Relaxed structures: KVOSe

In KVOSe, every Se atom was replaced by S or Te. Each began in the structure of KVOSe, and the atoms and the lattice relaxed within its symmetry.

KVOSe (Pmm2), spin-polarized, unstable to distortion according to a learned potential, relaxed in PBEsol (VASP):
{"group": "Pmm2", "cell": {"a": 3.412, "b": 4.413, "c": 5.904}, "sites": [["K", "1d", 0.5, 0.5, 0.5931], ["O", "1c", 0.5, 0, 0.836], ["Se", "1b", 0, 0.5, 0.1369], ["V", "1a", 0, 0, 0.9639]]}

KVOS (Pmm2), held on the lattice of KVOSe, spin-polarized, relaxed in PBEsol (VASP):
{"group": "Pmm2", "cell": {"a": 3.412, "b": 4.414, "c": 5.901}, "sites": [["K", "1d", 0.5, 0.5, 0.5817], ["O", "1c", 0.5, 0, 0.8471], ["S", "1b", 0, 0.5, 0.1235], ["V", "1a", 0, 0, 0.9777]]}
